Relaxed point defects in TiSi17N24 (Pm)

Each is one defect in a periodic cell, named by the atoms that it adds and removes. Nearby atoms may have rearranged, and its site needn't be the most stable one. Unless it was free, the lattice is the bulk crystal's, which may come from another functional.

Ti in place of one N atom (N71Si51Ti4, charge -1), loosely relaxed in r2SCAN:
126
Lattice="3.7941 -8.7861 -6.6121 -7.6283 -8.7861 -0.0231 -3.8342 8.7861 -6.6352" pbc="T T T"
N -2.486 -2.924 -13.068
Si -2.478 -4.376 -12.099
Si -2.442 -1.472 -12.088
Si -5.455 -7.337 -11.661
Si -5.488 -4.456 -11.672
N -6.032 -8.928 -11.281
N -1.036 -4.363 -11.111
N -1.036 -1.542 -11.14
N -1.216 1.72 -11.095
N -3.82 -7.33 -11.02
N -3.835 -4.369 -11.038
N -3.822 -1.448 -11.048
Ti -0.167 0.151 -10.689
Si -0.218 -2.922 -10.596
Si -7.906 -5.792 -10.429
Si -3.61 -10.261 -9.335
Si -3.611 -7.314 -9.321
Si -3.627 -4.387 -9.334
Si -3.621 -1.461 -9.332
Si -3.637 1.467 -9.33
N -2.77 -8.789 -8.852
N -0.035 -5.84 -8.865
N -7.664 -2.956 -8.893
N -0.023 -2.924 -8.866
N -2.821 -11.724 -8.822
N -7.615 -8.748 -8.773
N -2.822 -5.844 -8.811
N -2.822 -2.926 -8.819
N -2.806 0.009 -8.84
N -2.841 2.932 -8.808
N 0.017 -8.779 -8.683
N -7.684 -5.837 -8.747
N -7.621 -0.01 -8.686
N -5.213 -13.178 -8.63
N -5.187 -10.246 -8.596
N -5.195 -7.314 -8.594
N -5.226 -4.403 -8.641
N -5.206 -1.464 -8.603
N -5.211 1.464 -8.589
Si -6.06 -11.706 -8.2
Si -6.054 -5.857 -8.158
Si 1.551 -5.848 -8.186
Si -6.069 -2.936 -8.209
Si -6.059 2.931 -8.177
Si -6.033 -8.781 -8.142
Si -6.019 -0.004 -8.1
Si -1.423 -11.728 -7.792
Si -1.413 -5.842 -7.807
Si -9.046 -2.963 -7.842
Si -1.403 -2.923 -7.817
Si -9.064 -0.035 -7.764
Si -1.401 0.004 -7.795
Si -1.412 -8.787 -7.746
Si -1.465 2.922 -7.744
N -1.482 -13.2 -6.867
N -9.1 -4.4 -6.85
N -1.433 -4.382 -6.856
N -9.074 -1.533 -6.872
N -1.442 -1.471 -6.855
N -9.137 1.457 -6.879
N -1.449 -10.264 -6.838
N -1.451 -7.295 -6.845
N -1.479 1.458 -6.824
N -6.289 -11.718 -6.482
N 1.333 -5.824 -6.467
N -6.252 -2.953 -6.481
N -6.296 2.951 -6.461
N -6.187 -8.783 -6.399
N 1.449 -8.758 -6.355
N -6.241 -5.847 -6.444
N -6.153 -0.002 -6.368
Ti -3.272 -14.725 -5.899
Si -6.279 -10.28 -5.504
Si -6.275 -7.297 -5.491
Si 1.29 -7.262 -5.464
Si -6.24 -4.394 -5.497
Si 1.347 -4.374 -5.483
Si -6.236 -1.514 -5.499
Si -6.285 1.505 -5.48
Si -1.575 -10.241 -5.105
Si -1.627 -7.294 -5.119
Si -9.218 -4.425 -5.119
Si -1.607 -4.389 -5.125
Si -9.15 -1.573 -5.137
Si -1.602 -1.48 -5.126
Si -1.604 1.456 -5.1
N -2.381 -8.767 -4.702
N -2.454 -5.835 -4.674
N -2.431 -2.938 -4.655
N -2.378 -0.015 -4.679
N -2.397 -11.651 -4.617
N -10.025 -2.987 -4.645
N -2.425 2.916 -4.633
N -4.862 -13.152 -4.516
N -4.916 -10.389 -4.486
N -4.922 -7.18 -4.459
N -4.839 -4.388 -4.468
N -4.873 -1.615 -4.484
N -4.9 1.634 -4.491
N -7.645 -7.321 -4.438
N -0.064 -7.289 -4.408
N -7.617 -4.424 -4.448
N -0.022 -4.401 -4.426
N -7.576 -1.558 -4.439
N -0.022 -1.487 -4.426
Si -4.002 -11.743 -3.997
Si -4.035 -5.821 -3.968
Si -4.035 2.992 -3.974
Ti -4.098 -8.793 -3.918
Si -4.018 -2.969 -3.947
Ti -4.113 0.014 -3.929
Si -7.414 -7.333 -2.724
Si -7.416 -4.395 -2.726
Si 0.191 -4.399 -2.702
Si 0.205 -1.485 -2.709
N -6.582 -8.81 -2.254
N -3.803 -5.861 -2.254
N -6.627 -5.865 -2.189
N -3.82 -2.937 -2.227
N 1.005 -2.949 -2.202
N -1.393 -4.391 -1.99
N -1.368 -1.463 -1.959
N -1.366 1.469 -1.963
Si -2.231 -2.926 -1.534
Si -2.181 0.004 -1.469
Si -5.165 -5.872 -1.199

Ti in place of one N atom (N71Si51Ti4, charge +2, atomic moments summing to 0.8 μB), loosely relaxed in r2SCAN:
126
Lattice="3.7941 -8.7861 -6.6121 -7.6283 -8.7861 -0.0231 -3.8342 8.7861 -6.6352" pbc="T T T"
N -2.5 -2.946 -13.063
Si -2.471 -4.4 -12.106
Si -2.474 -1.498 -12.098
Si -5.398 -7.411 -11.685
Si -5.462 -4.355 -11.641
N -6.182 -8.89 -11.303
N -0.985 1.716 -11.243
N -1.057 -4.394 -11.098
N -1.093 -1.598 -11.091
N -3.828 -7.324 -11.033
N -3.854 -4.413 -11.037
N -3.839 -1.471 -11.048
Si -0.234 -2.973 -10.574
Ti -0.285 0.018 -10.57
Si -7.977 -5.709 -10.429
Si -3.62 -10.253 -9.334
Si -3.607 -7.317 -9.312
Si -3.623 -4.392 -9.312
Si -3.619 -1.468 -9.331
Si -3.612 1.468 -9.332
N -0.035 -5.85 -8.856
N -7.665 -2.939 -8.879
N -0.028 -2.931 -8.856
N -2.761 0.005 -8.883
N -2.781 2.934 -8.864
N -2.831 -11.722 -8.819
N -2.774 -8.786 -8.849
N -2.826 -5.851 -8.805
N -7.651 -5.847 -8.796
N -2.823 -2.933 -8.823
N -7.621 -8.77 -8.736
N 0.022 -8.801 -8.678
N -5.238 -4.394 -8.661
N -7.622 0.026 -8.678
N -5.219 -13.172 -8.643
N -5.201 -10.238 -8.611
N -5.212 -7.314 -8.631
N -5.202 -1.458 -8.603
N -5.179 1.463 -8.587
Si -6.062 -11.701 -8.206
Si -6.03 -5.852 -8.155
Si 1.557 -5.846 -8.207
Si -6.064 -2.924 -8.191
Si -6.03 2.928 -8.181
Si -6.016 -8.78 -8.124
Si -6.008 0 -8.098
Si -1.446 -11.723 -7.787
Si -1.411 -5.848 -7.798
Si -9.052 -2.949 -7.827
Si -1.41 -2.931 -7.805
Si -9.076 -0.032 -7.787
Si -1.418 -0.006 -7.756
Si -1.411 -8.79 -7.746
Si -1.443 2.927 -7.75
N -9.082 -4.398 -6.857
N -9.093 -1.501 -6.863
N -9.194 1.487 -6.867
N -1.572 -13.243 -6.812
N -1.463 -10.271 -6.827
N -1.427 -7.303 -6.836
N -1.426 -4.388 -6.848
N -1.459 -1.48 -6.841
N -1.471 1.467 -6.828
N -6.277 -11.698 -6.485
N -6.241 -5.842 -6.453
N 1.414 -5.815 -6.469
N -6.258 -2.945 -6.47
N -6.312 2.936 -6.468
N -6.18 -8.768 -6.396
N -6.164 -0.003 -6.368
N 1.486 -8.776 -6.349
Ti -3.284 -14.762 -6.04
Si -6.288 -10.261 -5.504
Si -6.276 -7.285 -5.492
Si 1.353 -7.266 -5.501
Si -6.239 -4.389 -5.496
Si 1.326 -4.349 -5.509
Si -6.26 -1.509 -5.489
Si -6.262 1.495 -5.492
Si -1.584 -10.226 -5.101
Si -1.575 -7.29 -5.112
Si -9.221 -4.421 -5.121
Si -1.605 -4.382 -5.117
Si -9.202 -1.558 -5.134
Si -1.608 -1.485 -5.11
Si -1.606 1.464 -5.098
N -2.357 -8.752 -4.669
N -2.419 -5.843 -4.658
N -10.054 -2.981 -4.658
N -2.38 -0.01 -4.675
N -2.432 -11.657 -4.624
N -2.437 -2.939 -4.632
N -2.43 2.921 -4.633
N -4.855 -13.122 -4.534
N -4.918 -10.354 -4.481
N -4.918 -7.17 -4.455
N -4.836 -4.395 -4.469
N -4.905 -1.618 -4.454
N -4.907 1.614 -4.476
N -7.644 -7.309 -4.441
N 0.021 -7.286 -4.419
N -7.618 -4.412 -4.449
N -0.01 -4.393 -4.431
N -7.627 -1.506 -4.44
N -0.022 -1.482 -4.424
Si -4.032 -11.692 -3.961
Si -4.01 -5.815 -3.988
Si -4.035 2.97 -3.964
Ti -4.09 -8.763 -3.918
Si -4.03 -2.974 -3.934
Ti -4.107 -0.002 -3.925
Si -7.42 -7.335 -2.735
Si -7.427 -4.385 -2.734
Si 0.206 -4.392 -2.708
Si 0.203 -1.488 -2.71
N -6.588 -8.803 -2.255
N -3.782 -5.855 -2.26
N -6.639 -5.861 -2.159
N -3.836 -2.973 -2.201
N 1.021 -2.944 -2.211
N -1.369 -4.397 -1.98
N -1.367 -1.478 -1.957
N -1.358 1.463 -1.954
Si -2.229 -2.94 -1.535
Si -2.172 -0.011 -1.476
Si -5.141 -5.867 -1.255

Ti in place of one N atom (N71Si51Ti4, charge +4, atomic moments summing to 0.9 μB), loosely relaxed in r2SCAN:
126
Lattice="3.7941 -8.7861 -6.6121 -7.6283 -8.7861 -0.0231 -3.8342 8.7861 -6.6352" pbc="T T T"
N -2.471 -2.954 -13.07
Si -2.433 -4.4 -12.11
Si -2.47 -1.526 -12.086
Si -5.395 -7.212 -11.691
Si -5.391 -4.488 -11.699
N -6.186 -8.729 -11.297
N -1.053 1.702 -11.275
N -1.014 -4.378 -11.118
N -1.077 -1.585 -11.085
N -3.816 -7.303 -11.041
N -3.802 -4.405 -11.049
N -3.838 -1.495 -11.043
Si -0.216 -2.955 -10.563
Ti -0.285 0.036 -10.556
Si -8.649 -5.799 -10.182
Si -3.608 1.425 -9.362
Si -3.6 -10.235 -9.334
Si -3.603 -7.316 -9.32
Si -3.616 -4.392 -9.322
Si -3.612 -1.487 -9.33
N -2.583 2.938 -9.054
N -0.07 -5.851 -8.867
N -7.665 -2.961 -8.875
N -2.743 -0.003 -8.895
N -2.805 -11.709 -8.827
N -2.753 -8.775 -8.85
N -7.679 -5.858 -8.813
N -2.833 -5.852 -8.8
N -2.807 -2.942 -8.815
N -0.004 -2.95 -8.841
N -7.62 -8.763 -8.716
N 0.048 -8.775 -8.677
N -5.236 -4.397 -8.675
N -7.605 0.049 -8.659
N -5.183 -10.235 -8.603
N -5.211 -7.313 -8.64
N -5.195 -1.462 -8.604
N -5.132 1.477 -8.57
N -5.135 -13.208 -8.512
Si 1.496 -5.851 -8.281
Si -6.046 -11.68 -8.186
Si -6.038 -5.852 -8.192
Si -6.057 -2.93 -8.192
Si -6.02 2.925 -8.181
Si -6.007 -8.775 -8.119
Si -5.985 -0.001 -8.087
Si -1.414 -11.711 -7.791
Si -1.443 -5.856 -7.788
Si -9.042 -2.923 -7.809
Si -1.401 -2.937 -7.795
Si -9.058 -0.006 -7.758
Si -1.393 -8.793 -7.742
Si -1.418 -0.014 -7.741
Si -1.364 2.934 -7.654
N -1.559 -13.224 -6.832
N -1.447 -10.276 -6.824
N -1.411 -7.309 -6.828
N -9.121 -4.381 -6.826
N -1.403 -4.401 -6.841
N -9.106 -1.473 -6.842
N -1.457 -1.483 -6.829
N -9.236 1.525 -6.843
N -1.514 1.468 -6.798
Ti -3.973 -14.656 -6.691
N -6.273 -11.692 -6.479
N -6.274 -5.842 -6.473
N 1.46 -5.833 -6.494
N -6.265 -2.943 -6.471
N -6.302 2.937 -6.474
N -6.163 -8.771 -6.386
N 1.462 -8.812 -6.352
N -6.148 -0.001 -6.365
Si -6.26 -10.258 -5.489
Si -6.264 -7.282 -5.499
Si 1.289 -7.332 -5.514
Si -6.231 -4.387 -5.508
Si 1.301 -4.328 -5.523
Si -6.258 -1.504 -5.487
Si -6.25 1.497 -5.493
Si -1.589 -10.299 -5.095
Si -1.618 -7.327 -5.112
Si -9.22 -4.373 -5.087
Si -1.621 -4.398 -5.12
Si -9.208 -1.453 -5.106
Si -1.592 -1.488 -5.097
Si -1.608 1.47 -5.065
N -2.371 -8.809 -4.663
N -2.427 -5.862 -4.656
N -4.832 -13.215 -4.584
N -2.412 -11.79 -4.642
N -10.023 -2.917 -4.611
N -2.423 -2.949 -4.627
N -2.357 -0.01 -4.635
N -2.394 2.946 -4.556
N -4.884 -10.414 -4.479
N -4.84 -4.404 -4.461
N -4.899 -1.624 -4.454
N -4.878 1.616 -4.499
N -7.636 -7.298 -4.435
N -0.014 -7.3 -4.429
N -4.924 -7.181 -4.438
N -7.61 -4.399 -4.443
N -0.01 -4.407 -4.443
N -7.626 -1.465 -4.434
N 0 -1.484 -4.418
Si -4 -11.77 -3.968
Si -4.015 -5.826 -3.978
Si -4.039 2.978 -3.981
Ti -4.099 -8.795 -3.9
Si -4.021 -2.979 -3.937
Ti -4.105 -0.007 -3.926
Si -7.374 -7.346 -2.756
Si -7.384 -4.354 -2.756
Si 0.213 -4.353 -2.734
Si 0.23 -1.477 -2.71
N -6.551 -8.793 -2.262
N -3.777 -5.856 -2.251
N -3.804 -2.972 -2.206
N 1.044 -2.94 -2.217
N -6.657 -5.85 -2.088
N -1.322 -4.416 -1.969
N -1.335 -1.474 -1.953
N -1.271 1.501 -1.826
Si -2.2 -2.941 -1.535
Si -2.16 -0.035 -1.458
Si -5.107 -5.852 -1.202

Ti in place of one N atom (N71Si51Ti4, charge +6, atomic moments summing to 0.9 μB), loosely relaxed in r2SCAN:
126
Lattice="3.7941 -8.7861 -6.6121 -7.6283 -8.7861 -0.0231 -3.8342 8.7861 -6.6352" pbc="T T T"
Si -2.455 -1.574 -12.089
Si -5.427 -7.276 -11.781
N -6.177 -8.738 -11.306
N -6.268 -5.778 -11.269
N -0.951 -4.397 -11.173
N -1.11 1.608 -11.111
N -3.866 -6.947 -11.03
N -3.873 -1.863 -11.022
N -1.126 -1.645 -11.042
Ti -4.596 -4.38 -10.688
Si -0.178 -2.954 -10.563
Ti -0.301 -0.017 -10.56
Si -7.898 -5.893 -10.507
Si -3.628 -10.236 -9.35
Si -3.634 -7.297 -9.289
Si -3.635 -1.498 -9.277
Si -3.605 1.443 -9.338
N -2.833 -11.707 -8.873
N -2.785 -8.764 -8.87
N 0.013 -2.973 -8.853
N -2.779 -0.035 -8.876
N -2.779 2.923 -8.883
N -7.656 -5.804 -8.842
N 0.012 -5.839 -8.848
N -7.653 -2.976 -8.839
N -7.619 -8.776 -8.736
N 0.019 -8.816 -8.673
N -2.811 -5.892 -8.685
N -2.807 -2.907 -8.688
N -7.611 0.001 -8.707
N -5.173 -13.196 -8.596
N -5.195 -10.25 -8.61
N -5.228 -7.316 -8.626
N -5.1 -4.39 -8.565
N -5.218 -1.463 -8.587
N -5.19 1.449 -8.634
Si -6.07 2.888 -8.28
Si -6.012 -11.726 -8.207
Si 1.618 -5.882 -8.177
Si -6.018 -8.801 -8.119
Si -6.083 -5.898 -8.139
Si -3.351 -4.398 -8.107
Si -6.084 -2.883 -8.127
Si -6.019 0.019 -8.092
Si -1.446 -11.706 -7.871
Si -1.417 -8.809 -7.754
Si -1.303 -5.961 -7.782
Si -9.07 -2.937 -7.789
Si -1.299 -2.847 -7.784
Si -9.053 -0.007 -7.783
Si -1.414 0.009 -7.752
Si -1.443 2.939 -7.769
N -1.685 -13.188 -6.884
N -9.107 -4.392 -6.857
N -1.704 -4.405 -6.901
N -9.099 -1.476 -6.861
N -9.089 1.499 -6.874
N -1.477 -10.308 -6.848
N -1.411 -7.356 -6.797
N -1.395 -1.453 -6.807
N -1.474 1.482 -6.846
N -6.313 -11.739 -6.496
N 1.307 -5.88 -6.463
N -6.247 -5.84 -6.454
N -6.198 2.934 -6.532
N -6.202 5.839 -6.533
N -6.161 -8.792 -6.395
N -6.256 -2.928 -6.443
N -6.187 0.05 -6.351
N 1.442 -8.851 -6.321
Si -5.546 4.387 -6.027
Si -2.858 -13.193 -5.632
Si 1.344 -4.412 -5.566
Si -6.295 -10.285 -5.517
Si -6.27 -7.305 -5.493
Si 1.335 -7.33 -5.478
Si -6.255 -4.388 -5.487
Si -6.263 -1.464 -5.477
Si -6.243 1.557 -5.477
Si -1.602 -10.312 -5.141
Si -1.583 -7.358 -5.072
Si -9.214 -4.387 -5.124
Si -1.62 -4.409 -5.062
Si -9.21 -1.451 -5.134
Si -1.583 -1.466 -5.078
Si -1.587 1.469 -5.111
N -4.604 -13.191 -4.771
N -10.026 -2.914 -4.656
N -2.378 0.002 -4.675
N -2.432 -11.817 -4.631
N -2.338 -8.855 -4.648
N -2.403 -5.879 -4.603
N -2.409 -2.943 -4.611
N -2.402 2.934 -4.634
N -4.901 -10.418 -4.51
N -7.637 -7.32 -4.456
N -4.883 -7.193 -4.497
N -7.626 -4.375 -4.462
N -4.809 -4.4 -4.534
N 0.023 -4.421 -4.454
N -4.896 -1.606 -4.475
N 0 -7.387 -4.406
N 0.001 -1.494 -4.419
N -7.635 -1.392 -4.447
N -4.926 1.634 -4.42
Si -4.036 -5.827 -3.981
Si -4.036 -2.972 -3.982
Si -4.07 -11.7 -3.871
Ti -4.104 -8.792 -3.928
Ti -4.097 -0.001 -3.923
Si -3.974 2.941 -3.95
Si -7.414 -4.398 -2.758
Si -7.415 -7.343 -2.746
Si 0.238 -4.404 -2.714
Si 0.24 -1.47 -2.718
N -6.548 -8.795 -2.274
N -6.622 -5.869 -2.264
N -3.836 -5.829 -2.251
N -3.835 -2.975 -2.25
N 1.062 -2.951 -2.249
N -1.347 -1.466 -1.999
N -1.335 -4.4 -1.916
N -1.344 1.432 -1.939
Si -2.233 -2.898 -1.648
Si -2.169 -0.025 -1.463
Si -5.24 -5.887 -1.258

Si in place of one N atom (N71Si52Ti3, charge +1), relaxed in r2SCAN:
126
Lattice="3.7941 -8.7861 -6.6121 -7.6283 -8.7861 -0.0231 -3.8342 8.7861 -6.6352" pbc="T T T"
Si -2.465 -1.546 -12.105
Si -5.752 -4.416 -11.948
Si -5.528 -7.247 -11.799
N -6.506 -5.884 -11.421
N -6.195 -8.738 -11.318
N -0.817 -4.374 -11.177
N -3.862 -6.889 -11.053
N -1.113 -1.627 -11.059
Si -3.834 -4.939 -11.049
N -3.858 -1.652 -11.047
N -1.213 1.573 -11.007
Si -7.986 -5.835 -10.551
Si -0.159 -2.938 -10.553
Ti -0.323 0.001 -10.537
Si -3.636 -10.213 -9.335
Si -3.635 -1.512 -9.305
Si -3.609 1.442 -9.346
Si -3.623 -7.263 -9.218
N -2.831 -11.677 -8.894
N -7.696 -5.847 -8.851
Si -3.643 -4.414 -8.946
N -2.793 -0.034 -8.852
N -2.788 -8.747 -8.848
N 0.007 -5.846 -8.824
N -7.684 -2.93 -8.85
N 0.002 -2.93 -8.835
N -2.845 2.922 -8.815
N -7.626 -8.777 -8.711
N 0.019 -8.79 -8.69
N -2.825 -2.925 -8.682
N -7.618 -0.003 -8.707
N -5.215 1.426 -8.701
N -5.193 -13.175 -8.608
N -5.2 -10.231 -8.593
N -5.239 -7.3 -8.608
N -5.222 -1.475 -8.587
N -2.826 -5.892 -8.547
N -5.274 -4.377 -8.42
Si -6.035 2.912 -8.314
Si -6.032 -11.713 -8.172
Si -6.029 -8.782 -8.106
Si -6.127 -5.853 -8.134
Si 1.606 -5.856 -8.143
Si -6.116 -2.904 -8.129
Si -6.016 0.006 -8.127
Si -1.437 -11.697 -7.876
Si -9.073 -2.929 -7.803
Si -1.355 -2.925 -7.758
Si -9.049 0.003 -7.782
Si -1.455 2.936 -7.775
Si -1.399 -8.784 -7.739
Si -1.322 -5.87 -7.715
Si -1.428 -0.006 -7.745
N -1.593 -13.166 -6.996
N -1.451 -10.282 -6.858
N -9.111 -4.387 -6.852
N -9.1 -1.463 -6.854
N -9.058 1.509 -6.889
N -1.359 -7.34 -6.793
N -1.363 -4.387 -6.813
N -1.409 -1.468 -6.815
N -1.485 1.474 -6.833
N -6.038 2.906 -6.603
N -6.252 -11.728 -6.458
N -6.154 5.849 -6.531
N -6.173 -8.788 -6.381
N -6.335 -5.857 -6.431
N 1.377 -5.86 -6.428
N -6.339 -2.895 -6.422
N -6.163 0.043 -6.371
N 1.461 -8.821 -6.346
Si -5.915 4.371 -5.68
Si -6.294 -10.284 -5.491
Si -6.291 -7.3 -5.481
Si 1.322 -7.316 -5.471
Si -6.271 -4.379 -5.498
Si 1.358 -4.397 -5.477
Si -6.278 -1.456 -5.475
Si -6.191 1.562 -5.546
Si -1.619 -10.31 -5.129
Si -1.599 -7.34 -5.084
Si -9.219 -4.378 -5.118
Si -1.59 -4.397 -5.093
Si -1.601 -1.478 -5.097
Si -9.208 -1.43 -5.132
Si -1.589 1.465 -5.105
N -2.554 -11.72 -4.719
N -2.376 -8.827 -4.692
N -2.43 -5.863 -4.665
N -2.436 -2.94 -4.662
N -2.393 -0.001 -4.686
N -9.987 -2.886 -4.628
N -2.375 2.923 -4.609
N -4.904 -7.182 -4.497
N -4.833 -4.387 -4.525
N -4.905 -1.595 -4.479
N -4.911 -13.174 -4.424
N -4.959 -10.381 -4.432
N -7.648 -7.351 -4.436
N -0.024 -7.351 -4.412
N -7.631 -4.367 -4.446
N -0.002 -4.407 -4.425
N -0.024 -1.488 -4.414
N -7.637 -1.32 -4.432
N -4.928 1.656 -4.414
Si -4.035 -5.817 -4.004
Si -4.031 -2.965 -3.989
Si -4.098 -11.748 -3.924
Ti -4.11 -8.791 -3.933
Ti -4.108 0.014 -3.925
Si -3.957 2.972 -3.929
Si -7.426 -7.331 -2.73
Si -7.42 -4.381 -2.736
Si 0.214 -4.395 -2.714
Si 0.217 -1.468 -2.704
N -6.621 -5.866 -2.278
N -3.82 -5.85 -2.283
N -3.826 -2.932 -2.269
N -6.574 -8.785 -2.242
N 0.998 -2.934 -2.178
N -1.4 -4.386 -2.087
N -1.373 -1.451 -2.013
N -1.357 1.455 -1.944
Si -2.22 -2.923 -1.624
Si -2.173 -0.01 -1.472
Si -5.222 -5.851 -1.274

Si in place of one N atom (N71Si52Ti3, charge +3), loosely relaxed in r2SCAN:
126
Lattice="3.7941 -8.7861 -6.6121 -7.6283 -8.7861 -0.0231 -3.8342 8.7861 -6.6352" pbc="T T T"
N -2.461 -2.941 -13.073
Si -2.434 -4.392 -12.116
Si -2.472 -1.513 -12.085
Si -5.378 -7.192 -11.723
Si -5.38 -4.505 -11.734
N -6.195 -8.697 -11.323
N -1.016 -4.372 -11.115
N -1.087 -1.579 -11.078
N -1.17 1.642 -11.109
N -3.804 -7.302 -11.04
N -3.794 -4.402 -11.049
N -3.845 -1.5 -11.044
Si -0.223 -2.945 -10.562
Ti -0.291 0.043 -10.542
Si -8.682 -5.8 -10.14
Si -3.608 1.422 -9.358
Si -3.601 -10.24 -9.332
Si -3.603 -7.316 -9.323
Si -3.616 -4.395 -9.326
Si -3.613 -1.49 -9.331
N -2.62 2.941 -9.004
N -2.753 -8.78 -8.853
N -0.067 -5.853 -8.868
N -7.661 -2.956 -8.861
N -2.762 -0.013 -8.869
N -2.801 -11.713 -8.822
N -7.691 -5.855 -8.782
N -2.829 -5.853 -8.802
N -2.808 -2.943 -8.816
N -0.009 -2.944 -8.84
N -7.619 -8.766 -8.701
N 0.048 -8.769 -8.676
N -5.235 -4.401 -8.673
N -7.589 0.032 -8.685
N -5.169 -13.203 -8.572
N -5.185 -10.239 -8.603
N -5.21 -7.316 -8.636
N -5.194 -1.467 -8.604
N -5.132 1.474 -8.565
Si -6.049 -11.689 -8.184
Si -6.045 -5.854 -8.194
Si 1.49 -5.843 -8.228
Si -6.056 -2.932 -8.191
Si -6.004 2.931 -8.184
Si -6.007 -8.779 -8.116
Si -5.98 -0.003 -8.093
Si -1.392 -11.712 -7.799
Si -1.437 -5.857 -7.787
Si -9.041 -2.918 -7.805
Si -1.404 -2.938 -7.794
Si -9.029 -0.005 -7.767
Si -1.395 -8.793 -7.742
Si -1.423 -0.016 -7.737
Si -1.384 2.938 -7.634
Si -3.838 -14.736 -6.855
N -1.446 -13.212 -6.864
N -9.123 1.521 -6.878
N -1.443 -10.278 -6.831
N -1.431 -7.314 -6.831
N -9.12 -4.369 -6.816
N -1.419 -4.398 -6.844
N -9.094 -1.466 -6.843
N -1.456 -1.486 -6.823
N -1.52 1.463 -6.791
N -6.259 -11.711 -6.472
N -6.271 -5.843 -6.473
N 1.365 -5.843 -6.471
N -6.263 -2.942 -6.47
N -6.283 2.942 -6.479
N -6.154 -8.78 -6.382
N -6.148 -0.002 -6.371
N 1.467 -8.797 -6.346
Si -6.253 -10.275 -5.487
Si -6.261 -7.285 -5.505
Si 1.282 -7.318 -5.49
Si -6.231 -4.387 -5.511
Si 1.315 -4.355 -5.505
Si -6.264 -1.501 -5.488
Si -6.248 1.5 -5.499
Si -1.597 -10.323 -5.102
Si -1.628 -7.338 -5.116
Si -9.226 -4.36 -5.081
Si -1.62 -4.402 -5.123
Si -1.589 -1.487 -5.093
Si -9.214 -1.425 -5.108
Si -1.617 1.473 -5.063
N -2.433 -11.818 -4.661
N -2.379 -8.827 -4.68
N -2.435 -5.866 -4.676
N -10.031 -2.897 -4.616
N -2.423 -2.947 -4.633
N -2.359 -0.01 -4.63
N -2.402 2.953 -4.573
N -4.914 -13.191 -4.46
N -4.882 -10.417 -4.472
N -4.84 -4.4 -4.465
N -4.903 -1.62 -4.457
N -4.877 1.616 -4.501
N -7.638 -7.297 -4.45
N -0.044 -7.31 -4.418
N -4.931 -7.179 -4.437
N -7.61 -4.396 -4.449
N -0.023 -4.404 -4.437
N -7.629 -1.464 -4.432
N 0.004 -1.481 -4.415
Si -4.016 -11.789 -3.952
Si -4.013 -5.825 -3.994
Si -4.039 2.982 -3.978
Ti -4.1 -8.801 -3.916
Si -4.018 -2.974 -3.947
Ti -4.108 -0.005 -3.923
Si -7.372 -7.35 -2.776
Si -7.395 -4.348 -2.76
Si 0.217 -4.347 -2.732
Si 0.235 -1.47 -2.704
N -6.543 -8.784 -2.257
N -3.747 -5.853 -2.279
N -3.791 -2.955 -2.224
N 1.037 -2.928 -2.199
N -6.637 -5.851 -2.118
N -1.321 -4.403 -1.969
N -1.333 -1.46 -1.954
N -1.281 1.505 -1.861
Si -2.194 -2.931 -1.537
Si -2.16 -0.023 -1.451
Si -5.062 -5.844 -1.222
